Relaxed structures: Ia-3 Sc2O3(110) on Fm-3m K2SnCl6(110)

2 cells of Sc2O3(110) on 2 of K2SnCl6(110), with [001] along [001]; the film is strained by +0.4% and +0.4% in the plane and −0.2% along its normal. The learned potential PET-MAD placed the film on the substrate, for up to three pairs of terminations. DFT then relaxed up to 6 Å on each side of the interface, with the rest of the substrate held and the rest of the film rigid, and the same atoms of each slab alone.

The interface (72 Cl, 24 K, 144 O, 96 Sc and 12 Sn atoms), relaxed in r2SCAN+rVV10:
348
Lattice="0 9.8807 0 -13.9734 0 0 0 0 56" pbc="T T F"
Cl -12.274 4.948 6.851
Cl -8.689 4.937 6.853
Cl -5.287 4.948 6.851
Cl -1.702 4.937 6.853
Sn -10.483 4.939 8.458
Sn -3.497 4.939 8.458
Cl -10.491 2.498 8.551
Cl -3.505 2.498 8.551
Cl -10.477 7.381 8.553
Cl -3.49 7.381 8.553
K -6.992 2.726 8.768
K -0.005 2.726 8.768
K -6.991 7.162 8.776
K -0.004 7.162 8.776
Cl -8.691 0.008 10.277
Cl -1.704 0.008 10.277
Cl -12.167 4.944 10.283
Cl -8.804 4.937 10.285
Cl -5.18 4.944 10.283
Cl -1.817 4.937 10.285
Cl -12.275 9.877 10.274
Cl -5.288 9.877 10.274
Sn -6.987 0.001 12.031
Sn 0 0.001 12.031
K -10.482 2.496 12.017
K -3.495 2.496 12.017
K -10.483 7.383 12.017
K -3.496 7.383 12.017
Cl -13.968 2.441 12.052
Cl -6.982 2.441 12.052
Cl -6.995 7.443 12.051
Cl -0.008 7.443 12.051
Cl -12.251 0 13.748
Cl -8.71 0 13.748
Cl -5.264 0 13.748
Cl -1.723 0 13.748
Cl -12.203 4.94 13.796
Cl -8.757 4.94 13.796
Cl -5.216 4.94 13.796
Cl -1.77 4.94 13.796
Cl -10.48 2.504 15.518
K -6.987 2.47 15.518
Cl -3.493 2.504 15.518
K 0 2.47 15.518
Sn -10.48 4.94 15.518
Sn -3.493 4.94 15.518
Cl -10.48 7.377 15.518
K -6.987 7.41 15.518
Cl -3.493 7.377 15.518
K 0 7.41 15.518
Cl -12.203 4.94 17.241
Cl -8.757 4.94 17.241
Cl -5.216 4.94 17.241
Cl -1.77 4.94 17.241
Cl -12.251 0 17.289
Cl -8.71 0 17.289
Cl -5.264 0 17.289
Cl -1.723 0 17.289
Sn -6.987 0 19.012
Sn 0 0 19.012
Cl -6.987 2.437 19.012
Cl 0 2.437 19.012
K -10.48 2.47 19.012
K -3.493 2.47 19.012
K -10.48 7.41 19.012
Cl -6.987 7.444 19.012
K -3.493 7.41 19.012
Cl 0 7.444 19.012
Cl -12.251 0 20.735
Cl -8.71 0 20.735
Cl -5.264 0 20.735
Cl -1.723 0 20.735
Cl -12.203 4.94 20.782
Cl -8.757 4.94 20.782
Cl -5.216 4.94 20.782
Cl -1.77 4.94 20.782
K -13.932 7.409 22.434
Cl -10.517 7.395 22.435
Cl -10.391 2.533 22.506
K -6.993 2.467 22.458
Cl -3.627 2.524 22.512
K -0.007 2.508 22.46
Sn -10.476 4.983 22.523
Sn -3.503 4.951 22.514
K -7.044 7.429 22.525
Cl -3.397 7.381 22.504
Cl -12.365 0.053 24.005
Cl -1.78 0.205 24.16
Cl -12.199 4.894 24.244
Cl -1.805 4.819 24.267
Cl -8.777 5.059 24.288
Cl -5.208 5.094 24.271
Cl -5.316 9.763 24.313
Cl -8.738 9.697 24.383
K -10.555 2.198 25.694
Cl -0.205 7.458 25.728
Cl -6.973 2.491 25.762
Sn -0.001 9.872 25.811
K -3.527 7.566 25.874
Cl -13.87 2.411 26.04
K -3.423 2.424 26.008
Sn -7.003 0.064 26.085
Cl -6.91 7.535 26.384
K -10.063 7.352 26.915
Cl -12.087 9.67 27.326
Cl -1.885 0.004 27.441
Cl -8.788 0.431 27.714
Cl -5.181 0.357 27.708
O -3.548 2.658 29.628
O -10.48 7.558 29.584
O -10.329 3.226 29.745
O -0.254 3.364 29.685
O -6.802 5.268 29.722
O -7.217 8.247 29.731
Sc -8.411 4.019 29.805
Sc -1.424 8.983 29.822
O -13.726 0.325 29.931
O -3.311 8.133 29.895
O -7.056 2.659 30.023
Sc -12.291 3.769 29.969
Sc -5.248 3.834 29.972
O -3.839 5.25 30.022
O -0.061 7.588 29.975
Sc -5.281 8.727 29.956
Sc -12.241 8.783 29.958
O -10.812 0.279 30.113
Sc -2.102 4.089 30.145
Sc -9.056 9.043 30.141
O -12.166 5.338 31.144
O -5.188 0.395 31.171
Sc -0.278 1.714 31.233
Sc -7.25 6.646 31.166
O -1.967 0.316 31.328
O -8.931 5.218 31.308
Sc -10.462 1.689 31.437
Sc -3.483 6.641 31.417
O -8.589 0.77 31.477
Sc -3.54 1.689 31.471
O -1.611 5.703 31.467
Sc -10.51 6.629 31.459
O -12.384 2.654 31.598
O -5.407 7.566 31.604
Sc -6.768 1.682 31.788
O -1.934 3.001 31.841
O -5.092 3.07 31.842
Sc -13.758 6.624 31.761
O -8.903 7.923 31.839
O -12.064 7.984 31.835
Sc -11.975 4.193 33.049
Sc -4.994 9.115 33.042
O -10.758 0.337 33.092
O -13.933 0.796 33.093
O -3.771 5.268 33.097
O -6.946 5.725 33.077
O -10.181 3.023 33.165
O -3.194 7.96 33.171
O -7.344 3.014 33.343
Sc -8.756 4.539 33.283
Sc -1.797 4.561 33.266
O -0.354 7.96 33.327
Sc -8.777 9.49 33.267
Sc -1.784 9.478 33.285
O -6.759 0.302 33.429
O -3.621 0.761 33.421
O -13.74 5.251 33.419
O -10.594 5.705 33.408
Sc -5.52 4.213 33.513
Sc -12.507 9.144 33.499
Sc -10.759 1.723 34.73
O -1.686 3.021 34.656
O -12.414 3.115 34.727
Sc -3.773 6.663 34.73
O -8.673 7.961 34.656
O -5.428 8.056 34.727
O -5.113 2.666 34.903
O -12.1 7.606 34.903
Sc -7.014 1.723 34.977
Sc -0.029 1.724 34.976
Sc -7.016 6.664 34.976
Sc -0.028 6.663 34.977
O -8.919 0.782 35.051
O -1.933 5.723 35.051
O -1.618 0.333 35.224
Sc -3.271 1.727 35.223
O -8.604 5.273 35.224
Sc -10.258 6.667 35.223
O -12.346 0.427 35.296
O -5.359 5.367 35.296
O -7.262 3.126 36.548
Sc -1.524 4.193 36.465
O -0.275 8.067 36.548
Sc -8.511 9.133 36.465
O -6.698 0.429 36.624
O -10.444 2.672 36.555
O -13.685 5.369 36.624
O -3.457 7.612 36.555
Sc -12.255 3.845 36.713
Sc -5.269 3.842 36.713
Sc -12.255 8.782 36.713
Sc -5.268 8.785 36.713
O -3.836 0.425 36.803
O -10.823 5.365 36.803
O -0.098 2.67 36.871
O -3.276 3.126 36.877
O -7.084 7.611 36.871
O -10.262 8.067 36.877
Sc -9.013 4.196 36.96
Sc -2.026 9.136 36.96
O -12.164 0.43 38.13
O -5.177 5.37 38.13
O -8.921 0.329 38.202
Sc -7.266 1.726 38.202
O -1.934 5.269 38.202
Sc -0.279 6.667 38.202
O -1.616 0.784 38.376
Sc -10.508 1.724 38.449
O -8.603 5.724 38.376
Sc -3.521 6.665 38.449
Sc -3.521 1.727 38.451
O -5.429 2.667 38.525
Sc -10.508 6.667 38.451
O -12.416 7.607 38.525
Sc -13.749 1.722 38.698
O -12.095 3.121 38.697
Sc -6.763 6.662 38.698
O -5.108 8.061 38.697
O -8.853 3.02 38.769
O -1.866 7.96 38.769
Sc -5.019 4.196 39.94
Sc -12.006 9.136 39.94
O -3.768 0.323 40.022
O -6.944 0.778 40.028
O -10.755 5.263 40.022
O -13.931 5.719 40.028
O -3.208 3.024 40.098
O -10.194 7.964 40.098
Sc -8.762 4.548 40.186
Sc -1.776 4.543 40.187
Sc -8.763 9.484 40.187
Sc -1.775 9.489 40.186
O -10.575 0.777 40.344
O -0.345 3.019 40.276
O -3.588 5.717 40.344
O -7.331 7.96 40.276
O -13.756 0.324 40.351
Sc -12.505 4.194 40.433
O -6.769 5.264 40.351
Sc -5.519 9.135 40.433
O -8.673 3.021 41.604
O -1.686 7.961 41.604
Sc -3.773 1.723 41.677
O -5.428 3.115 41.675
Sc -10.759 6.663 41.677
O -12.414 8.056 41.675
Sc -7.016 1.724 41.923
Sc -0.028 1.723 41.924
O -12.1 2.666 41.851
Sc -7.014 6.663 41.924
Sc -0.029 6.664 41.923
O -5.113 7.606 41.851
O -1.933 0.782 41.999
O -8.919 5.723 41.999
O -8.604 0.333 42.171
O -5.359 0.427 42.243
Sc -10.258 1.727 42.171
O -1.618 5.273 42.171
O -12.346 5.367 42.243
Sc -3.271 6.667 42.171
Sc -8.511 4.193 43.413
Sc -1.524 9.133 43.413
O -3.457 2.672 43.503
O -0.275 3.126 43.495
O -10.444 7.612 43.503
O -7.262 8.067 43.495
O -13.685 0.429 43.572
O -6.698 5.369 43.572
Sc -12.255 3.842 43.661
Sc -5.268 3.845 43.66
Sc -12.255 8.785 43.66
Sc -5.269 8.782 43.661
O -10.823 0.425 43.75
O -7.084 2.67 43.819
O -10.262 3.126 43.824
O -3.836 5.365 43.75
O -0.098 7.611 43.819
O -3.276 8.067 43.824
Sc -2.026 4.196 43.907
Sc -9.013 9.136 43.907
O -1.941 0.334 45.123
O -5.203 0.422 45.058
Sc -0.291 1.723 45.126
O -8.927 5.275 45.123
O -12.19 5.362 45.058
Sc -7.278 6.664 45.126
O -8.601 0.778 45.327
Sc -3.525 1.725 45.348
O -1.614 5.718 45.327
Sc -10.512 6.666 45.348
Sc -10.498 1.718 45.366
O -12.421 2.648 45.442
Sc -3.512 6.658 45.366
O -5.434 7.588 45.442
Sc -6.744 1.708 45.587
Sc -13.731 6.648 45.587
O -1.875 3.029 45.72
O -5.102 3.105 45.65
O -12.089 8.045 45.65
O -8.861 7.969 45.72
O -13.923 0.717 46.917
Sc -12.008 4.125 46.88
O -6.937 5.657 46.917
Sc -5.021 9.065 46.88
O -10.757 0.3 46.979
O -10.194 3.021 46.969
O -3.77 5.241 46.979
O -3.208 7.962 46.969
Sc -8.773 4.519 47.126
Sc -1.786 9.46 47.126
O -3.598 0.761 47.203
O -7.299 3.005 47.225
Sc -1.792 4.558 47.211
O -10.585 5.701 47.203
O -0.312 7.945 47.225
Sc -8.779 9.498 47.211
O -6.777 0.312 47.288
O -13.764 5.253 47.288
Sc -5.474 4.13 47.517
Sc -12.461 9.071 47.517
Sc -10.838 1.661 48.519
O -12.431 3.047 48.521
O -1.714 3.027 48.544
Sc -3.852 6.601 48.519
O -8.701 7.968 48.544
O -5.444 7.988 48.521
Sc -13.969 1.669 48.681
Sc -7.02 1.69 48.671
Sc -6.982 6.61 48.681
Sc -0.034 6.63 48.671
Sc -3.17 1.759 48.847
Sc -10.157 6.7 48.847
O -8.91 1.105 48.885
O -5.12 2.488 48.872
O -1.923 6.045 48.885
O -12.107 7.428 48.872
O -1.688 0.388 49.022
O -8.675 5.329 49.022
O -12.382 0.479 49.105
O -5.395 5.419 49.105

The strained slab of Ia-3 Sc2O3(110) alone (144 O and 96 Sc atoms), relaxed in r2SCAN+rVV10:
240
Lattice="0 9.8807 0 -13.9734 0 0 0 0 33.6" pbc="T T F"
O -3.541 2.669 7.083
O -0.237 3.386 7.093
O -10.527 7.609 7.083
O -7.224 8.327 7.093
O -13.765 0.365 7.178
Sc -8.414 4.075 7.209
O -6.778 5.305 7.178
Sc -1.427 9.016 7.209
O -10.302 3.248 7.261
O -3.316 8.188 7.262
O -7.066 2.693 7.409
Sc -12.271 3.802 7.376
Sc -5.237 3.858 7.382
O -0.079 7.634 7.409
Sc -5.285 8.742 7.376
Sc -12.224 8.798 7.382
O -10.819 0.327 7.46
Sc -2.101 4.101 7.538
O -3.833 5.266 7.46
Sc -9.088 9.042 7.538
O -5.187 0.425 8.562
Sc -0.268 1.733 8.588
O -12.174 5.366 8.562
Sc -7.255 6.673 8.588
O -1.942 0.325 8.724
O -8.929 5.266 8.724
Sc -10.454 1.724 8.822
Sc -3.467 6.664 8.821
O -8.594 0.786 8.872
Sc -3.533 1.72 8.889
O -1.607 5.726 8.872
Sc -10.52 6.66 8.889
O -12.392 2.667 8.996
O -5.405 7.607 8.996
Sc -6.779 1.71 9.182
O -1.908 3.015 9.244
Sc -13.765 6.65 9.182
O -8.894 7.956 9.244
O -5.099 3.087 9.255
O -12.085 8.027 9.255
O -10.756 0.358 10.498
O -13.929 0.819 10.481
Sc -11.978 4.209 10.451
O -3.769 5.298 10.498
O -6.942 5.759 10.481
Sc -4.991 9.15 10.451
O -10.183 3.047 10.57
O -3.196 7.988 10.57
O -7.347 3.043 10.746
Sc -8.761 4.563 10.689
Sc -1.793 4.582 10.669
O -0.36 7.983 10.746
Sc -8.78 9.522 10.669
Sc -1.775 9.503 10.689
O -6.756 0.334 10.828
O -3.616 0.782 10.828
O -13.742 5.275 10.828
O -10.603 5.723 10.828
Sc -5.52 4.239 10.915
Sc -12.507 9.179 10.915
Sc -10.758 1.75 12.135
O -1.685 3.048 12.061
O -12.413 3.143 12.132
Sc -3.771 6.69 12.135
O -8.671 7.988 12.061
O -5.426 8.083 12.132
O -5.111 2.693 12.309
O -12.098 7.634 12.309
Sc -7.013 1.75 12.382
Sc -0.028 1.751 12.381
Sc -7.014 6.691 12.381
Sc -0.026 6.691 12.382
O -8.918 0.81 12.457
O -1.931 5.75 12.457
O -1.616 0.36 12.629
Sc -3.269 1.754 12.628
O -8.603 5.301 12.629
Sc -10.256 6.694 12.628
O -12.344 0.454 12.701
O -5.358 5.394 12.701
Sc -1.523 4.221 13.87
Sc -8.51 9.161 13.87
O -6.697 0.456 14.029
O -10.443 2.7 13.96
O -7.261 3.154 13.953
O -13.684 5.396 14.029
O -3.456 7.64 13.96
O -0.274 8.094 13.953
Sc -12.253 3.872 14.118
Sc -5.267 3.869 14.118
Sc -12.254 8.809 14.118
Sc -5.267 8.812 14.118
O -3.834 0.452 14.208
O -10.821 5.393 14.208
O -0.096 2.698 14.277
O -3.274 3.154 14.282
O -7.083 7.638 14.277
O -10.261 8.094 14.282
Sc -9.011 4.223 14.365
Sc -2.025 9.163 14.365
O -12.163 0.457 15.536
O -5.176 5.398 15.536
O -8.92 0.356 15.607
Sc -7.264 1.754 15.607
O -1.933 5.297 15.607
Sc -0.278 6.694 15.607
O -1.615 0.811 15.781
O -8.601 5.752 15.781
Sc -10.506 1.752 15.854
Sc -3.52 1.754 15.856
O -5.428 2.694 15.93
Sc -10.507 6.694 15.856
Sc -3.519 6.692 15.854
O -12.415 7.635 15.93
Sc -13.748 1.75 16.103
O -12.093 3.148 16.102
Sc -6.761 6.69 16.103
O -5.107 8.089 16.102
O -8.851 3.047 16.174
O -1.865 7.987 16.174
Sc -5.018 4.223 17.345
Sc -12.004 9.163 17.345
O -3.767 0.35 17.427
O -6.943 0.806 17.433
O -10.754 5.29 17.427
O -13.93 5.746 17.433
O -3.206 3.051 17.503
O -10.193 7.992 17.503
Sc -8.76 4.576 17.591
Sc -1.774 4.571 17.593
Sc -8.761 9.511 17.593
Sc -1.773 9.516 17.591
O -10.573 0.804 17.75
O -0.343 3.047 17.681
O -3.587 5.745 17.75
O -7.33 7.987 17.681
O -13.755 0.351 17.756
Sc -12.504 4.222 17.838
O -6.768 5.291 17.756
Sc -5.517 9.162 17.838
O -8.671 3.048 19.009
O -1.685 7.988 19.009
Sc -3.771 1.75 19.082
O -5.426 3.143 19.08
Sc -10.758 6.69 19.082
O -12.413 8.083 19.08
Sc -7.014 1.751 19.329
Sc -0.026 1.75 19.329
O -12.098 2.693 19.256
Sc -7.013 6.691 19.329
Sc -0.028 6.691 19.329
O -5.111 7.634 19.256
O -1.931 0.81 19.404
O -8.918 5.75 19.404
O -8.603 0.36 19.576
O -5.358 0.454 19.648
Sc -10.256 1.754 19.576
O -1.616 5.301 19.576
O -12.344 5.394 19.648
Sc -3.269 6.694 19.576
Sc -8.51 4.221 20.818
Sc -1.523 9.161 20.818
O -3.456 2.7 20.908
O -0.274 3.154 20.9
O -10.443 7.64 20.908
O -7.261 8.094 20.9
O -13.684 0.456 20.977
O -6.697 5.396 20.977
Sc -12.254 3.869 21.066
Sc -5.267 3.872 21.066
Sc -12.253 8.812 21.066
Sc -5.267 8.809 21.066
O -10.821 0.452 21.155
O -7.083 2.698 21.224
O -10.261 3.154 21.23
O -3.834 5.393 21.155
O -0.096 7.638 21.224
O -3.274 8.094 21.23
Sc -2.025 4.223 21.312
Sc -9.011 9.163 21.312
O -5.202 0.449 22.463
O -1.939 0.362 22.528
Sc -0.29 1.751 22.531
O -8.926 5.302 22.528
O -12.188 5.389 22.463
Sc -7.277 6.691 22.531
O -8.599 0.805 22.732
O -1.613 5.745 22.732
Sc -10.497 1.745 22.771
Sc -3.524 1.753 22.753
O -12.419 2.675 22.847
Sc -10.51 6.693 22.753
Sc -3.51 6.686 22.771
O -5.433 7.616 22.847
Sc -6.743 1.735 22.992
Sc -13.729 6.676 22.992
O -5.101 3.132 23.055
O -1.873 3.056 23.125
O -8.86 7.997 23.125
O -12.087 8.073 23.055
O -13.922 0.745 24.323
Sc -12.006 4.152 24.285
O -6.935 5.685 24.323
Sc -5.019 9.093 24.285
O -10.756 0.328 24.384
O -10.193 3.049 24.374
O -3.769 5.268 24.384
O -3.206 7.989 24.374
Sc -8.771 4.547 24.531
Sc -1.785 9.487 24.531
O -3.596 0.788 24.608
O -7.297 3.033 24.631
Sc -1.791 4.585 24.616
O -10.583 5.729 24.608
O -0.311 7.973 24.631
Sc -8.777 9.525 24.616
O -6.776 0.34 24.693
O -13.762 5.28 24.693
Sc -5.473 4.158 24.922
Sc -12.459 9.098 24.922
Sc -10.837 1.688 25.924
O -12.429 3.075 25.926
O -1.712 3.055 25.95
Sc -3.85 6.628 25.924
O -8.699 7.995 25.95
O -5.442 8.015 25.926
Sc -13.967 1.697 26.086
Sc -7.019 1.717 26.076
Sc -6.981 6.637 26.086
Sc -0.032 6.658 26.076
O -8.908 1.133 26.29
Sc -3.169 1.787 26.252
O -5.119 2.515 26.277
O -1.922 6.073 26.29
Sc -10.155 6.727 26.252
O -12.106 7.455 26.277
O -1.686 0.416 26.427
O -8.673 5.356 26.427
O -12.38 0.506 26.51
O -5.393 5.447 26.51

The interface (72 Cl, 24 K, 144 O, 96 Sc and 12 Sn atoms), relaxed in r2SCAN+rVV10:
348
Lattice="0 9.8807 0 -13.9734 0 0 0 0 56" pbc="T T F"
Cl -12.274 4.948 7.061
Cl -8.689 4.937 7.063
Cl -5.287 4.948 7.061
Cl -1.702 4.937 7.063
Sn -10.483 4.939 8.668
Sn -3.497 4.939 8.668
Cl -10.491 2.498 8.761
Cl -3.505 2.498 8.761
Cl -10.477 7.381 8.764
Cl -3.49 7.381 8.764
K -6.992 2.726 8.978
K -0.005 2.726 8.978
K -6.991 7.162 8.986
K -0.004 7.162 8.986
Cl -8.691 0.008 10.488
Cl -1.704 0.008 10.488
Cl -12.167 4.944 10.493
Cl -8.804 4.937 10.495
Cl -5.18 4.944 10.493
Cl -1.817 4.937 10.495
Cl -12.275 9.877 10.485
Cl -5.288 9.877 10.485
Sn -6.987 0.001 12.241
Sn 0 0.001 12.241
K -10.482 2.496 12.227
K -3.495 2.496 12.227
K -10.483 7.383 12.227
K -3.496 7.383 12.227
Cl -13.968 2.441 12.263
Cl -6.982 2.441 12.263
Cl -6.995 7.443 12.261
Cl -0.008 7.443 12.261
Cl -12.251 0 13.958
Cl -8.71 0 13.958
Cl -5.264 0 13.958
Cl -1.723 0 13.958
Cl -12.203 4.94 14.006
Cl -8.757 4.94 14.006
Cl -5.216 4.94 14.006
Cl -1.77 4.94 14.006
Cl -10.48 2.504 15.729
K -6.987 2.47 15.729
Cl -3.493 2.504 15.729
K 0 2.47 15.729
Sn -10.48 4.94 15.729
Sn -3.493 4.94 15.729
Cl -10.48 7.377 15.729
K -6.987 7.41 15.729
Cl -3.493 7.377 15.729
K 0 7.41 15.729
Cl -12.251 0 17.499
Cl -8.71 0 17.499
Cl -5.264 0 17.499
Cl -1.723 0 17.499
Cl -12.203 4.94 17.452
Cl -8.757 4.94 17.452
Cl -5.216 4.94 17.452
Cl -1.77 4.94 17.452
Sn -6.987 0 19.222
Sn 0 0 19.222
Cl -6.987 2.437 19.222
Cl 0 2.437 19.222
K -10.48 2.47 19.222
K -3.493 2.47 19.222
K -10.48 7.41 19.222
Cl -6.987 7.444 19.222
K -3.493 7.41 19.222
Cl 0 7.444 19.222
Cl -12.251 0 20.945
Cl -8.71 0 20.945
Cl -5.264 0 20.945
Cl -1.723 0 20.945
Cl -12.203 4.94 20.993
Cl -8.757 4.94 20.993
Cl -5.216 4.94 20.993
Cl -1.77 4.94 20.993
K -6.96 7.315 22.44
K -0.016 2.415 22.63
K -7.139 2.575 22.556
K -0.118 7.329 22.599
Cl -10.612 2.527 22.676
Cl -3.328 2.51 22.654
Sn -10.488 4.937 22.731
Cl -10.328 7.372 22.654
Cl -3.622 7.356 22.694
Sn -3.498 4.914 22.753
Cl -12.411 9.539 24.218
Cl -5.21 4.824 24.483
Cl -8.785 4.858 24.5
Cl -12.196 5.102 24.47
Cl -1.795 5.093 24.507
Cl -1.77 9.535 24.471
Cl -8.835 0.606 24.679
Cl -5.463 1.168 24.715
Cl -6.656 7.828 25.455
K -10.429 7.62 25.828
Cl -0.03 2.318 25.851
Sn -13.936 9.768 26.091
K -3.533 7.587 26.151
Sn -7.046 0.232 26.28
Cl -13.857 7.348 26.581
K -10.706 2.944 26.75
K -3.152 2.677 27.066
Cl -7.474 2.418 27.423
Cl -11.919 0.108 27.46
Cl -5.018 9.827 27.677
Cl -8.687 9.162 27.769
Cl -1.713 9.855 27.783
O -13.706 2.5 29.484
O -10.436 2.625 29.476
O -6.684 7.441 29.522
O -3.431 7.502 29.509
O -10.193 6.749 29.575
Sc -8.903 1.236 29.705
O -3.218 1.934 29.709
O -13.966 5.415 29.738
Sc -1.914 6.172 29.742
Sc -12.109 1.287 29.912
Sc -5.129 6.24 29.926
Sc -12.089 6.254 29.931
O -7.013 0.474 30.015
Sc -5.122 1.255 29.976
O -3.363 4.871 29.991
Sc -1.258 1.297 30.097
O -6.668 4.882 30.091
Sc -8.265 6.264 30.075
O -10.375 0.024 30.193
O -13.614 9.848 30.209
Sc -13.611 3.78 31.093
Sc -6.63 8.716 31.161
O -5.336 2.685 31.342
O -12.305 7.618 31.328
O -8.548 2.262 31.386
Sc -10.324 3.409 31.449
Sc -3.336 3.365 31.389
O -11.796 4.935 31.375
O -1.534 7.155 31.398
O -4.774 9.846 31.431
Sc -10.326 8.348 31.454
Sc -3.326 8.331 31.476
O -1.351 2.683 31.634
O -8.913 4.926 31.632
O -8.37 7.62 31.618
O -1.92 9.838 31.648
O -12.14 2.287 31.682
Sc -7.103 3.797 31.728
O -5.129 7.179 31.688
Sc -0.106 8.739 31.772
O -3.248 4.906 32.879
O -10.241 9.84 32.922
Sc -5.366 1.285 33.032
O -0.021 4.822 32.965
Sc -12.348 6.21 33.019
O -7.01 9.757 32.997
O -13.669 0.355 33.192
Sc -1.617 1.28 33.248
O -6.682 5.292 33.173
Sc -8.604 6.21 33.247
Sc -8.589 1.275 33.252
O -3.508 2.218 33.295
Sc -1.598 6.198 33.266
O -10.498 7.154 33.301
Sc -11.822 1.282 33.485
O -10.171 2.666 33.487
Sc -4.829 6.205 33.492
O -3.174 7.599 33.493
O -6.924 2.571 33.558
O -13.894 7.503 33.564
Sc -3.099 3.741 34.713
Sc -10.086 8.681 34.713
O -5.025 0.324 34.802
O -8.835 4.808 34.796
O -12.012 5.264 34.802
O -1.849 9.748 34.796
O -1.288 2.569 34.872
O -8.275 7.51 34.872
O -12.398 2.564 35.05
Sc -13.83 4.089 34.961
Sc -6.842 4.093 34.96
O -5.412 7.505 35.05
Sc -13.829 9.034 34.96
Sc -6.843 9.029 34.961
O -8.655 0.322 35.118
O -4.849 4.809 35.125
O -1.668 5.262 35.118
O -11.836 9.749 35.125
Sc -10.586 3.74 35.207
Sc -3.599 8.68 35.207
O -6.753 2.566 36.377
O -3.508 2.66 36.448
O -13.74 7.506 36.377
O -10.495 7.601 36.448
Sc -1.853 1.268 36.45
Sc -8.84 6.208 36.45
O -10.18 2.211 36.624
O -3.193 7.152 36.624
Sc -12.081 1.268 36.698
Sc -5.096 1.269 36.697
Sc -12.083 6.209 36.697
Sc -5.095 6.208 36.698
O -0.013 0.327 36.772
O -7 5.268 36.772
Sc -8.338 1.272 36.944
O -13.671 4.819 36.945
Sc -1.351 6.212 36.944
O -6.685 9.759 36.945
O -10.426 4.912 37.017
O -3.439 9.853 37.017
Sc -6.591 3.738 38.186
Sc -13.578 8.679 38.186
O -1.538 2.217 38.276
O -12.329 2.671 38.269
O -4.779 4.914 38.345
O -8.524 7.158 38.276
O -5.342 7.612 38.269
O -11.765 9.855 38.345
Sc -10.336 3.387 38.434
Sc -3.348 3.39 38.434
Sc -10.335 8.33 38.434
Sc -3.349 8.327 38.434
O -1.916 4.91 38.523
O -8.903 9.851 38.523
O -5.165 2.215 38.592
O -8.343 2.672 38.598
O -12.151 7.156 38.592
O -1.356 7.612 38.598
Sc -0.106 3.741 38.681
Sc -7.093 8.681 38.681
Sc -12.333 1.272 39.923
O -7.002 4.814 39.923
O -10.244 4.915 39.851
Sc -5.346 6.212 39.923
O -0.015 9.755 39.923
O -3.258 9.856 39.851
O -6.683 0.329 40.097
O -13.67 5.269 40.097
Sc -8.588 1.272 40.172
Sc -1.601 1.27 40.17
O -10.496 2.212 40.246
Sc -8.588 6.21 40.17
Sc -1.601 6.212 40.172
O -3.51 7.152 40.246
Sc -4.843 1.267 40.419
O -3.188 2.666 40.418
Sc -11.829 6.208 40.419
O -10.175 7.606 40.418
O -13.92 2.565 40.49
O -6.933 7.505 40.49
O -12.012 0.324 41.749
Sc -10.086 3.741 41.661
O -1.849 4.808 41.743
O -5.025 5.264 41.749
Sc -3.099 8.681 41.661
O -8.835 9.748 41.743
O -8.275 2.569 41.819
O -1.288 7.51 41.819
Sc -13.829 4.093 41.907
Sc -6.843 4.089 41.908
Sc -13.83 9.029 41.908
Sc -6.842 9.034 41.907
O -5.412 2.564 41.997
O -12.398 7.505 41.997
O -1.668 0.322 42.065
O -11.836 4.809 42.072
O -8.655 5.262 42.065
O -4.849 9.749 42.072
Sc -3.599 3.74 42.154
Sc -10.586 8.68 42.154
O -13.74 2.566 43.325
O -6.753 7.506 43.325
Sc -8.84 1.268 43.398
O -10.495 2.66 43.396
Sc -1.853 6.208 43.398
O -3.508 7.601 43.396
Sc -12.083 1.269 43.644
Sc -5.095 1.268 43.645
O -3.193 2.211 43.572
Sc -12.081 6.208 43.645
Sc -5.096 6.209 43.644
O -10.18 7.152 43.572
O -7 0.327 43.72
O -0.013 5.268 43.72
Sc -1.351 1.272 43.892
O -6.685 4.819 43.892
Sc -8.338 6.212 43.892
O -13.671 9.759 43.892
O -3.439 4.912 43.964
O -10.426 9.853 43.964
Sc -13.577 3.721 45.107
Sc -6.59 8.662 45.107
O -8.496 2.243 45.197
O -5.356 2.686 45.196
O -1.509 7.184 45.197
O -12.342 7.626 45.196
Sc -10.335 3.399 45.33
O -11.751 4.916 45.276
Sc -3.348 8.339 45.33
O -4.764 9.857 45.276
Sc -3.331 3.38 45.354
Sc -10.318 8.321 45.354
O -12.151 2.205 45.544
O -1.355 2.665 45.525
O -8.912 4.914 45.453
O -5.164 7.146 45.544
O -8.342 7.605 45.525
O -1.925 9.855 45.453
Sc -7.118 3.752 45.57
Sc -0.131 8.692 45.57
O -10.209 0.01 46.779
Sc -5.329 1.308 46.841
O -0.024 4.878 46.767
O -3.222 4.951 46.779
Sc -12.316 6.249 46.841
O -7.01 9.819 46.767
O -13.694 0.358 47.03
O -6.707 5.299 47.03
Sc -8.579 1.306 47.138
Sc -1.592 6.247 47.138
Sc -1.655 1.303 47.203
O -3.518 2.24 47.152
Sc -8.642 6.243 47.203
O -10.505 7.18 47.152
O -10.166 2.703 47.301
O -3.179 7.643 47.301
Sc -11.845 1.291 47.44
Sc -4.858 6.231 47.44
O -6.919 2.597 47.462
O -13.906 7.538 47.462
Sc -3.022 3.868 48.487
Sc -10.009 8.809 48.487
O -5.044 0.334 48.615
O -1.296 2.691 48.576
Sc -13.859 4.095 48.629
O -12.031 5.274 48.615
O -8.283 7.631 48.576
Sc -6.872 9.035 48.629
Sc -6.825 4.159 48.654
Sc -13.812 9.1 48.654
O -12.322 2.661 48.844
Sc -10.681 3.894 48.812
O -8.792 4.721 48.773
O -5.335 7.601 48.844
Sc -3.695 8.834 48.812
O -1.805 9.661 48.773
O -8.572 0.35 48.935
O -4.889 4.584 48.933
O -1.585 5.291 48.935
O -11.876 9.525 48.933
